Relaxed structures from a DFT study of O on Cl's site in free-standing monolayer BiOCl

They can include metastable forms and reference structures, such as a clean host or a free molecule. Learned potentials proposed many of the starting structures, and made any amorphous part.

A slab (Bi50Cl49O51, net moment 1 μB), relaxed in r2SCAN+rVV10:
150
Lattice="19.2536 0 0 0 19.2536 0 0 0 21" pbc="T T F"
Cl 3.858 3.859 7.82
Cl 19.244 3.858 7.821
Cl 3.857 19.244 7.82
Cl 19.245 19.246 7.822
Cl 7.712 3.855 7.86
Cl 11.554 3.853 7.874
Cl 15.393 3.855 7.86
Cl 3.854 7.712 7.86
Cl 7.703 7.704 7.877
Cl 11.553 7.703 7.879
Cl 15.401 7.704 7.877
Cl 19.249 7.713 7.86
Cl 3.852 11.553 7.874
Cl 7.703 11.552 7.879
Cl 11.553 11.552 7.883
Cl 15.401 11.552 7.879
Cl 19.25 11.553 7.874
Cl 3.854 15.392 7.86
Cl 7.704 15.4 7.877
Cl 11.553 15.401 7.879
Cl 15.4 15.4 7.877
Cl 19.248 15.391 7.86
Cl 7.713 19.249 7.859
Cl 15.392 19.249 7.86
Cl 11.554 19.251 7.874
Bi 1.927 1.927 9.141
Bi 5.793 1.926 9.221
Bi 17.311 1.926 9.221
Bi 1.926 5.793 9.221
Bi 1.927 17.311 9.221
Bi 9.629 1.926 9.261
Bi 13.474 1.926 9.261
Bi 5.767 5.767 9.255
Bi 9.626 5.774 9.262
Bi 13.478 5.774 9.262
Bi 17.338 5.767 9.255
Bi 1.926 9.629 9.262
Bi 5.774 9.626 9.262
Bi 9.624 9.624 9.266
Bi 13.479 9.624 9.266
Bi 17.331 9.626 9.262
Bi 1.926 13.475 9.261
Bi 5.774 13.478 9.262
Bi 9.624 13.48 9.265
Bi 13.479 13.479 9.265
Bi 17.331 13.478 9.261
Bi 5.767 17.338 9.255
Bi 9.625 17.331 9.261
Bi 13.477 17.331 9.261
Bi 17.337 17.337 9.253
O 1.926 0.009 10.436
O 0.009 1.926 10.436
O 3.842 1.926 10.435
O 1.926 3.843 10.435
O 5.764 0.014 10.505
O 9.623 0.002 10.527
O 13.48 0.001 10.527
O 17.34 0.012 10.504
O 7.696 1.926 10.512
O 11.552 1.926 10.527
O 15.408 1.926 10.512
O 5.763 3.837 10.505
O 9.624 3.85 10.527
O 17.341 3.838 10.505
O 13.48 3.85 10.527
O 0.014 5.764 10.505
O 3.837 5.763 10.505
O 7.694 5.769 10.522
O 11.552 5.774 10.529
O 15.41 5.77 10.522
O 1.926 7.696 10.512
O 5.769 7.694 10.522
O 9.624 7.698 10.531
O 13.48 7.698 10.531
O 17.335 7.694 10.522
O 0.001 9.624 10.527
O 3.85 9.624 10.527
O 7.697 9.624 10.531
O 11.552 9.624 10.532
O 15.406 9.624 10.53
O 1.926 11.552 10.527
O 5.774 11.552 10.529
O 9.624 11.552 10.532
O 13.479 11.552 10.532
O 17.33 11.552 10.528
O 0.001 13.48 10.527
O 3.85 13.481 10.527
O 7.698 13.48 10.53
O 11.552 13.479 10.532
O 15.406 13.48 10.53
O 1.926 15.408 10.512
O 5.77 15.41 10.522
O 9.624 15.406 10.53
O 13.479 15.406 10.53
O 17.334 15.41 10.52
O 0.012 17.341 10.504
O 3.838 17.341 10.505
O 7.694 17.335 10.521
O 11.552 17.33 10.528
O 15.409 17.335 10.52
Bi 0.05 0.05 11.744
Bi 3.799 0.053 11.746
Bi 0.053 3.799 11.745
Bi 3.8 3.799 11.746
Bi 7.684 0 11.781
Bi 11.551 0.001 11.793
Bi 15.419 0 11.78
Bi 7.685 3.851 11.781
Bi 11.552 3.85 11.794
Bi 15.42 3.851 11.781
Bi 0 7.684 11.781
Bi 3.851 7.684 11.781
Bi 7.696 7.696 11.793
Bi 11.552 7.699 11.794
Bi 15.408 7.696 11.792
Bi 0.001 11.552 11.793
Bi 3.851 11.552 11.794
Bi 7.699 11.552 11.794
Bi 11.551 11.552 11.795
Bi 15.405 11.552 11.793
Bi 0 15.42 11.78
Bi 3.852 15.42 11.78
Bi 7.696 15.409 11.792
Bi 11.552 15.405 11.794
Bi 15.408 15.408 11.791
O 1.925 1.922 12.42
Cl 5.723 1.925 13.168
Cl 9.619 1.925 13.173
Cl 13.488 1.924 13.173
Cl 17.382 1.924 13.165
Cl 1.924 5.725 13.167
Cl 5.759 5.76 13.158
Cl 9.619 5.77 13.176
Cl 13.488 5.771 13.176
Cl 17.344 5.761 13.157
Cl 1.924 9.619 13.173
Cl 5.77 9.619 13.176
Cl 9.623 9.623 13.18
Cl 13.483 9.623 13.18
Cl 17.334 9.62 13.175
Cl 1.923 13.488 13.173
Cl 5.771 13.487 13.176
Cl 9.624 13.482 13.18
Cl 13.483 13.482 13.179
Cl 17.333 13.487 13.175
Cl 5.762 17.343 13.157
Cl 9.62 17.333 13.175
Cl 13.488 17.333 13.175
Cl 17.342 17.343 13.157
Cl 1.924 17.383 13.165

A slab (Bi50Cl49O51, net moment 1 μB), relaxed in rev-vdW-DF2:
150
Lattice="19.3842 0 0 0 19.3842 0 0 0 21" pbc="T T F"
Cl 7.766 -0.001 7.838
Cl 15.496 -0.001 7.837
Cl 3.886 3.885 7.797
Cl 7.765 3.879 7.839
Cl 15.497 3.879 7.838
Cl 19.377 3.887 7.797
Cl -0.001 7.764 7.838
Cl 3.879 7.764 7.838
Cl -0.001 15.495 7.837
Cl 3.879 15.496 7.838
Cl 3.887 19.377 7.797
Cl 19.376 19.375 7.796
Cl 11.63 -0.001 7.854
Cl 11.631 3.879 7.854
Cl 7.755 7.755 7.855
Cl 11.63 7.755 7.856
Cl 15.506 7.755 7.855
Cl -0.001 11.63 7.853
Cl 3.879 11.63 7.854
Cl 7.754 11.63 7.856
Cl 11.63 11.63 7.859
Cl 15.506 11.63 7.856
Cl 7.755 15.506 7.855
Cl 11.63 15.506 7.856
Cl 15.505 15.505 7.855
Bi 1.941 1.941 9.12
Bi 5.84 1.937 9.205
Bi 9.698 1.938 9.249
Bi 13.566 1.939 9.249
Bi 17.423 1.938 9.205
Bi 1.938 5.84 9.205
Bi 5.807 5.806 9.241
Bi 9.694 5.813 9.248
Bi 13.571 5.814 9.247
Bi 17.458 5.805 9.242
Bi 1.938 9.698 9.249
Bi 5.814 9.693 9.248
Bi 13.572 9.69 9.25
Bi 17.448 9.692 9.248
Bi 1.937 13.566 9.249
Bi 5.813 13.57 9.248
Bi 13.572 13.571 9.25
Bi 17.447 13.571 9.248
Bi 1.937 17.422 9.205
Bi 9.692 17.448 9.248
Bi 13.571 17.448 9.248
Bi 5.804 17.457 9.242
Bi 17.459 17.459 9.243
Bi 9.691 9.69 9.25
Bi 9.691 13.571 9.25
O 1.938 0.007 10.426
O 0.007 1.939 10.427
O 3.87 1.939 10.427
O 1.938 3.87 10.428
O 5.803 0.015 10.506
O 9.69 0 10.529
O 13.573 0 10.529
O 17.457 0.015 10.505
O 7.75 1.939 10.514
O 11.632 1.939 10.531
O 15.512 1.939 10.515
O 5.803 3.863 10.506
O 9.69 3.877 10.53
O 13.573 3.877 10.529
O 17.459 3.863 10.506
O 0.014 5.803 10.506
O 3.863 5.803 10.506
O 7.747 5.809 10.522
O 11.632 5.814 10.529
O 15.515 5.809 10.522
O 1.938 7.75 10.514
O 5.808 7.747 10.522
O 17.452 7.747 10.522
O 9.69 7.75 10.531
O 13.572 7.751 10.531
O 0 9.689 10.53
O 3.876 9.689 10.529
O 7.75 9.689 10.53
O 11.631 9.69 10.531
O 15.511 9.69 10.531
O 1.938 11.631 10.531
O 5.813 11.631 10.529
O 9.69 11.63 10.531
O 13.571 11.63 10.532
O 17.447 11.631 10.529
O 0 13.573 10.53
O 3.876 13.572 10.529
O 7.75 13.571 10.53
O 11.631 13.57 10.531
O 15.511 13.571 10.531
O 1.938 15.512 10.514
O 5.808 15.515 10.522
O 9.69 15.511 10.531
O 13.571 15.511 10.531
O 17.452 15.515 10.523
O 11.631 17.447 10.529
O 0.015 17.457 10.506
O 3.862 17.458 10.505
O 7.747 17.452 10.522
O 15.515 17.452 10.523
Bi 11.632 -0.001 11.811
Bi 0.066 0.066 11.764
Bi 3.816 0.061 11.761
Bi 0.06 3.818 11.76
Bi 3.822 3.822 11.757
Bi 7.738 3.879 11.797
Bi 11.633 3.877 11.811
Bi 15.527 3.879 11.797
Bi 3.878 7.737 11.797
Bi 7.749 7.749 11.808
Bi 15.514 7.748 11.808
Bi 19.382 7.736 11.797
Bi 11.632 7.752 11.809
Bi -0.002 11.632 11.811
Bi 3.877 11.632 11.811
Bi 7.752 11.631 11.809
Bi 11.631 11.631 11.809
Bi 15.509 11.631 11.81
Bi 3.878 15.527 11.796
Bi 7.748 15.513 11.808
Bi 11.631 15.509 11.809
Bi 15.513 15.514 11.809
Bi 19.381 15.529 11.797
Bi 7.735 19.382 11.797
Bi 15.529 19.382 11.797
O 1.925 1.917 12.389
Cl 5.753 1.939 13.189
Cl 9.682 1.939 13.197
Cl 13.58 1.939 13.197
Cl 17.51 1.938 13.19
Cl 1.939 5.753 13.189
Cl 5.799 5.799 13.18
Cl 9.682 5.81 13.199
Cl 13.578 5.811 13.2
Cl 17.461 5.8 13.181
Cl 1.939 9.681 13.198
Cl 5.81 9.682 13.199
Cl 9.687 9.687 13.203
Cl 13.572 9.688 13.204
Cl 17.45 9.683 13.2
Cl 1.939 13.58 13.198
Cl 5.81 13.578 13.2
Cl 9.687 13.573 13.203
Cl 13.571 13.572 13.203
Cl 17.45 13.577 13.2
Cl 13.577 17.45 13.2
Cl 1.939 17.51 13.19
Cl 5.802 17.461 13.18
Cl 9.682 17.451 13.199
Cl 17.458 17.458 13.181

A slab (Bi50Cl49O51, charge -1), relaxed in rev-vdW-DF2:
150
Lattice="19.3842 0 0 0 19.3842 0 0 0 21" pbc="T T F"
Cl 3.905 0.014 7.798
Cl 0.014 3.914 7.781
Cl 3.904 3.86 7.798
Cl 7.756 3.878 7.822
Cl 11.614 3.884 7.826
Cl 15.435 3.898 7.791
Cl 0.029 7.802 7.806
Cl 3.904 7.768 7.832
Cl 7.747 7.753 7.833
Cl 11.613 7.763 7.827
Cl 15.487 7.785 7.834
Cl 0.02 11.631 7.844
Cl 3.892 11.63 7.842
Cl 7.748 11.63 7.833
Cl 11.612 11.63 7.83
Cl 15.506 11.63 7.833
Cl 0.03 15.457 7.806
Cl 3.906 15.492 7.833
Cl 7.749 15.507 7.833
Cl 11.613 15.497 7.828
Cl 15.486 15.475 7.835
Cl 0.015 19.344 7.782
Cl 7.757 19.382 7.822
Cl 11.614 19.377 7.826
Cl 15.434 19.362 7.79
Bi 1.96 1.94 9.17
Bi 5.839 1.939 9.197
Bi 9.709 1.938 9.238
Bi 13.58 1.938 9.23
Bi 17.416 1.939 9.212
Bi 1.904 5.831 9.228
Bi 5.813 5.823 9.233
Bi 9.704 5.815 9.238
Bi 13.588 5.819 9.231
Bi 5.813 9.698 9.246
Bi 9.694 9.693 9.243
Bi 13.579 9.691 9.239
Bi 17.451 9.681 9.246
Bi 5.812 13.565 9.247
Bi 9.694 13.569 9.243
Bi 13.579 13.57 9.239
Bi 17.452 13.581 9.246
Bi 1.902 17.433 9.229
Bi 5.811 17.44 9.234
Bi 9.703 17.446 9.239
Bi 13.588 17.442 9.231
Bi 17.491 5.762 9.264
Bi 1.934 9.691 9.254
Bi 1.933 13.572 9.254
Bi 17.49 17.5 9.265
O 19.344 1.938 10.389
O 1.962 0.002 10.46
O 5.815 0.008 10.506
O 9.699 0 10.515
O 17.4 0.02 10.474
O 3.89 1.938 10.457
O 7.76 1.938 10.506
O 11.637 1.938 10.517
O 15.489 1.938 10.512
O 1.962 3.875 10.459
O 5.815 3.869 10.505
O 9.699 3.877 10.514
O 13.574 3.887 10.507
O 17.401 3.857 10.473
O 3.884 5.797 10.522
O 7.752 5.81 10.513
O 11.631 5.82 10.515
O 15.503 5.832 10.517
O 0.02 5.863 10.472
O 5.813 7.748 10.52
O 1.966 7.752 10.525
O 9.688 7.751 10.519
O 13.563 7.764 10.517
O 17.44 7.757 10.526
O 0.007 9.681 10.527
O 3.888 9.692 10.536
O 7.753 9.687 10.527
O 11.623 9.695 10.518
O 15.509 9.701 10.515
O 1.945 11.631 10.534
O 5.821 11.63 10.528
O 9.684 11.63 10.52
O 13.563 11.63 10.523
O 17.457 11.63 10.523
O 0.007 13.581 10.527
O 3.889 13.569 10.536
O 7.753 13.573 10.528
O 11.623 13.566 10.519
O 15.509 13.56 10.515
O 1.966 15.509 10.527
O 5.814 15.513 10.521
O 9.688 15.509 10.519
O 13.562 15.497 10.518
O 17.439 15.504 10.527
O 0.019 17.398 10.473
O 11.631 17.441 10.516
O 15.502 17.429 10.518
O 3.885 17.464 10.523
O 7.753 17.451 10.514
O 13.574 19.374 10.507
Bi 3.896 0.019 11.746
Bi 3.897 3.86 11.747
Bi 7.77 0.001 11.79
Bi 11.662 -0.002 11.794
Bi 7.771 3.876 11.789
Bi 11.662 3.878 11.794
Bi 15.559 3.889 11.769
Bi 7.761 7.75 11.797
Bi 15.519 7.748 11.806
Bi 19.371 7.697 11.783
Bi 3.883 7.753 11.798
Bi 11.642 7.753 11.795
Bi 3.874 11.631 11.818
Bi 7.756 11.631 11.803
Bi 11.636 11.63 11.797
Bi 15.515 11.631 11.798
Bi 19.382 11.631 11.804
Bi 3.881 15.511 11.799
Bi 7.76 15.512 11.798
Bi 11.642 15.508 11.795
Bi 15.518 15.514 11.807
Bi 19.37 15.566 11.784
Bi 15.56 19.373 11.769
Bi 0.233 0.256 11.926
Bi 0.233 3.628 11.924
O 1.497 1.941 12.569
Cl 5.802 1.938 13.203
Cl 9.681 1.939 13.2
Cl 13.535 1.939 13.199
Cl 17.458 1.938 13.214
Cl 1.952 5.731 13.219
Cl 5.81 5.78 13.198
Cl 9.678 5.809 13.204
Cl 13.543 5.834 13.204
Cl 17.398 5.867 13.195
Cl 1.967 9.693 13.213
Cl 5.823 9.681 13.216
Cl 9.679 9.686 13.21
Cl 13.55 9.702 13.21
Cl 17.438 9.706 13.205
Cl 1.968 13.566 13.213
Cl 5.824 13.577 13.217
Cl 9.679 13.573 13.211
Cl 13.55 13.557 13.21
Cl 17.438 13.553 13.206
Cl 13.542 17.426 13.204
Cl 17.398 17.391 13.195
Cl 1.954 17.525 13.219
Cl 5.812 17.479 13.198
Cl 9.679 17.453 13.204
